Relaxed structures from a DFT study of the reaction O-SiMe2(NMe2)* + H2O2 → O-SiMe2(OOH)* + HNMe2 (co-reactant's ligand exchange; following O-H* + SiMe2(NMe2)2 → O-SiMe2(NMe2)* + HNMe2; the grafted Si is bonded to one O of the surface) on α-cristobalite SiO2(101) with 4.9 single silanols per nm²

They can include metastable forms and reference structures, such as a clean host or a free molecule. Learned potentials proposed many of the starting structures, and made any amorphous part.

A slab (C2H22O66Si33), relaxed in r2SCAN+rVV10 with the first 40 atoms held:
123
Lattice="12.8567 0 0 -2.0524 12.6918 0 0 0 27.5" pbc="T T F"
H 7.08 2.814 6
H 3.353 5.987 6
H -0.375 9.16 6
H 8.755 12.333 6
H 1.73 0.184 6.474
H 10.859 3.357 6.474
H 7.132 6.53 6.474
H 3.405 9.703 6.474
O 5.86 1.102 7.332
O 2.133 4.275 7.332
O 11.262 7.448 7.332
O 7.535 10.621 7.332
Si 6.589 2.542 7.355
Si 2.862 5.715 7.355
Si -0.866 8.888 7.355
Si 8.264 12.061 7.355
Si 2.254 0.294 7.843
O 9.266 0.518 7.774
Si 11.383 3.467 7.843
O 5.539 3.691 7.774
Si 7.656 6.64 7.843
O 1.812 6.864 7.774
Si 3.929 9.813 7.843
O 10.942 10.037 7.774
O 0 2.816 7.898
O 9.129 5.989 7.898
O 5.402 9.162 7.898
O 1.675 12.335 7.898
Si 5.232 0.017 8.345
O 2.383 1.84 8.29
Si 1.505 3.19 8.345
O 11.512 5.013 8.29
Si 10.634 6.363 8.345
O 7.785 8.186 8.29
Si 6.907 9.536 8.345
O 4.058 11.358 8.29
O 7.806 2.577 8.414
O 4.078 5.75 8.414
O 0.351 8.923 8.414
O 9.48 12.096 8.414
Si 9.109 1.721 8.847
Si 1.647 8.065 8.85
O 10.408 2.679 8.863
Si 5.379 4.893 8.854
O 6.679 5.85 8.863
O 2.953 9.016 8.866
Si 10.777 11.237 8.852
O -0.774 12.19 8.864
O 5.246 0.625 9.843
O 1.536 3.836 9.821
O 10.663 7.021 9.816
O 6.917 10.161 9.832
O 8.943 1.145 10.344
O 1.425 7.482 10.339
O 10.558 10.664 10.345
O 5.205 4.322 10.357
O 0.132 2.14 11.242
O 9.19 5.373 11.216
Si 4.609 0.399 11.309
Si 0.881 3.574 11.267
Si 9.992 6.779 11.257
O 5.472 8.555 11.328
Si 6.276 9.963 11.295
O 1.758 11.684 11.328
O 3.607 1.624 11.642
O -0.163 4.759 11.606
O 8.983 7.986 11.605
O 5.289 11.198 11.617
Si 9.446 1.394 11.863
Si 5.692 4.538 11.888
Si 1.923 7.659 11.866
Si 11.082 10.846 11.867
O 3.398 7.028 12.048
O -0.31 10.198 12.027
O 10.905 0.76 12.121
O 7.164 3.928 12.139
O 9.575 2.966 12.204
O 5.802 6.108 12.259
O 2.066 9.214 12.279
O -1.634 12.407 12.26
O 5.779 0.434 12.428
Si 12.458 1.101 12.375
O 2.045 3.616 12.389
Si 8.712 4.32 12.357
O 11.155 6.769 12.381
Si 4.916 7.45 12.373
O 7.455 9.981 12.399
Si 1.214 10.588 12.396
Si -0.393 5.891 12.743
O 8.378 0.668 12.827
Si 3.37 2.767 12.764
O 4.646 3.758 12.845
O 0.891 6.87 12.831
Si 8.761 9.101 12.762
O 10.046 10.079 12.846
Si 5.091 12.32 12.769
O -0.18 1.775 13.844
O 8.95 4.987 13.825
O 4.957 8.056 13.891
O 1.367 11.189 13.89
H 9.862 4.964 14.147
H 0.72 1.727 14.193
O 3.005 2.101 14.204
O -0.765 5.182 14.162
O 8.411 8.387 14.179
O 4.975 11.597 14.191
H 8.758 7.503 14.337
H 5.819 8.259 14.275
H -0.357 4.332 14.357
H 3.555 1.382 14.532
H 1.955 10.685 14.485
H 3.659 9.04 14.758
O 3.152 9.627 15.36
H 5.642 1.129 15.736
H 2.389 12.51 15.689
Si 4.681 11.622 15.796
C 5.379 0.148 16.142
O 4.25 10.063 16.226
H 8.68 0.218 16.53
H 6.994 11.185 16.473
C 6.232 11.916 16.75
H 5.211 0.263 17.214
H 6.065 11.846 17.826

A slab (C2H22O66Si33), relaxed in r2SCAN+rVV10 with the first 40 atoms held:
123
Lattice="12.8567 0 0 -2.0524 12.6918 0 0 0 27.5" pbc="T T F"
H 7.08 2.814 6
H 3.353 5.987 6
H -0.375 9.16 6
H 8.755 12.333 6
H 1.73 0.184 6.474
H 10.859 3.357 6.474
H 7.132 6.53 6.474
H 3.405 9.703 6.474
O 5.86 1.102 7.332
O 2.133 4.275 7.332
O 11.262 7.448 7.332
O 7.535 10.621 7.332
Si 6.589 2.542 7.355
Si 2.862 5.715 7.355
Si -0.866 8.888 7.355
Si 8.264 12.061 7.355
Si 2.254 0.295 7.843
O 9.267 0.518 7.773
Si 11.383 3.467 7.843
O 5.539 3.691 7.773
Si 7.656 6.64 7.843
O 1.812 6.864 7.773
Si 3.929 9.813 7.843
O 10.941 10.037 7.773
O 0 2.816 7.898
O 9.129 5.989 7.898
O 5.402 9.162 7.898
O 1.675 12.335 7.898
Si 5.232 0.017 8.345
O 2.383 1.84 8.29
Si 1.505 3.19 8.345
O 11.512 5.013 8.29
Si 10.634 6.363 8.345
O 7.785 8.186 8.29
Si 6.907 9.536 8.345
O 4.058 11.358 8.29
O 7.806 2.577 8.414
O 4.078 5.75 8.414
O 0.351 8.923 8.414
O 9.481 12.096 8.414
Si 9.11 1.722 8.849
Si 10.776 11.238 8.849
O 10.409 2.679 8.862
Si 5.378 4.891 8.854
O 6.679 5.848 8.862
Si 1.649 8.063 8.851
O 2.95 9.022 8.866
O -0.772 12.187 8.866
O 5.211 0.638 9.839
O 1.54 3.85 9.812
O 10.676 7.019 9.816
O 6.919 10.165 9.831
O 5.205 4.301 10.349
O 1.451 7.472 10.342
O 10.543 10.664 10.339
O 8.954 1.152 10.352
O 0.189 2.121 11.233
O 9.225 5.347 11.206
Si 4.629 0.429 11.329
Si 0.903 3.574 11.26
Si 10.013 6.76 11.256
O 5.484 8.544 11.314
Si 6.289 9.947 11.3
O 1.784 11.705 11.385
O -0.165 4.737 11.606
O 8.995 7.958 11.607
O 5.306 11.175 11.648
O 3.619 1.625 11.729
Si 9.476 1.383 11.869
Si 5.714 4.533 11.872
Si 1.955 7.638 11.871
Si 11.08 10.831 11.855
O -0.309 10.167 11.978
O 10.946 0.764 12.105
O 7.184 3.908 12.106
O 3.43 7.027 12.071
O 9.594 2.952 12.233
O 5.843 6.103 12.21
Si 8.725 4.306 12.348
O 2.06 9.201 12.279
O -1.61 12.385 12.264
O 5.842 0.459 12.39
Si 12.5 1.094 12.369
O 2.075 3.652 12.365
O 11.177 6.759 12.38
Si 4.958 7.445 12.387
O 7.478 9.958 12.397
Si 1.206 10.562 12.361
Si -0.376 5.873 12.742
O 8.435 0.629 12.839
Si 3.383 2.813 12.814
O 0.913 6.847 12.826
Si 8.779 9.074 12.763
O 10.064 10.056 12.846
Si 5.118 12.314 12.783
O 4.678 3.779 12.859
O -0.131 1.775 13.832
O 8.936 5 13.81
O 5.061 8.017 13.898
O 1.316 11.172 13.879
H 0.776 1.766 14.171
H 9.838 4.958 14.159
O -0.741 5.171 14.166
H 5.937 8.249 14.228
O 8.455 8.354 14.183
O 4.941 11.622 14.221
O 2.96 2.248 14.272
H -0.346 4.311 14.349
H 8.709 7.429 14.279
H 1.331 10.551 14.612
H 2.186 12.504 14.583
H 3.589 1.795 14.859
O 4.703 0.422 15.198
H 7.247 1.733 15.528
Si 4.789 12.017 15.806
H 8.746 0.876 15.887
C 7.684 0.936 16.134
O 3.146 12.122 16.161
H 4.839 9.68 16.544
H 6.431 10.431 16.682
C 5.361 10.594 16.833
H 7.591 1.22 17.184
H 5.194 10.766 17.897
